Relaxed crystal structures

NdMnAsO (P4/nmm), relaxed in r2SCAN:
{"group": "P4/nmm", "origin": 2, "cell": {"a": 4.066, "c": 8.963}, "sites": [["Nd", "2c", 0.25, 0.25, 0.3698], ["Mn", "2a", 0.75, 0.25, 0], ["As", "2c", 0.25, 0.25, 0.8308], ["O", "2b", 0.75, 0.25, 0.5]]}

NdMnSbO (P4/nmm), relaxed in r2SCAN:
{"group": "P4/nmm", "origin": 2, "cell": {"a": 4.185, "c": 9.561}, "sites": [["Nd", "2c", 0.25, 0.25, 0.3838], ["Mn", "2a", 0.75, 0.25, 0], ["Sb", "2c", 0.25, 0.25, 0.8185], ["O", "2b", 0.75, 0.25, 0.5]]}

NdCrAsO (P4/nmm), relaxed in r2SCAN:
{"group": "P4/nmm", "origin": 2, "cell": {"a": 4.016, "c": 8.998}, "sites": [["Nd", "2c", 0.25, 0.25, 0.3676], ["Cr", "2a", 0.75, 0.25, 0], ["As", "2c", 0.25, 0.25, 0.8294], ["O", "2b", 0.75, 0.25, 0.5]]}

NdTcAsO (P4/nmm), relaxed in r2SCAN:
{"group": "P4/nmm", "origin": 2, "cell": {"a": 4.014, "c": 8.861}, "sites": [["Nd", "2c", 0.25, 0.25, 0.3655], ["Tc", "2a", 0.75, 0.25, 0], ["As", "2c", 0.25, 0.25, 0.831], ["O", "2b", 0.75, 0.25, 0.5]]}

NdCrOTe (P4/nmm), relaxed in r2SCAN:
{"group": "P4/nmm", "origin": 2, "cell": {"a": 4.174, "c": 9.558}, "sites": [["Nd", "2c", 0.25, 0.25, 0.3821], ["Cr", "2a", 0.75, 0.25, 0], ["Te", "2c", 0.25, 0.25, 0.8093], ["O", "2b", 0.75, 0.25, 0.5]]}

NdVAsO (P4/nmm), relaxed in r2SCAN:
{"group": "P4/nmm", "origin": 2, "cell": {"a": 3.997, "c": 9.076}, "sites": [["Nd", "2c", 0.25, 0.25, 0.3682], ["V", "2a", 0.75, 0.25, 0], ["As", "2c", 0.25, 0.25, 0.8299], ["O", "2b", 0.75, 0.25, 0.5]]}

NdVSbO (P4/nmm), relaxed in r2SCAN:
{"group": "P4/nmm", "origin": 2, "cell": {"a": 4.085, "c": 9.797}, "sites": [["Nd", "2c", 0.25, 0.25, 0.3815], ["V", "2a", 0.75, 0.25, 0], ["Sb", "2c", 0.25, 0.25, 0.8159], ["O", "2b", 0.75, 0.25, 0.5]]}
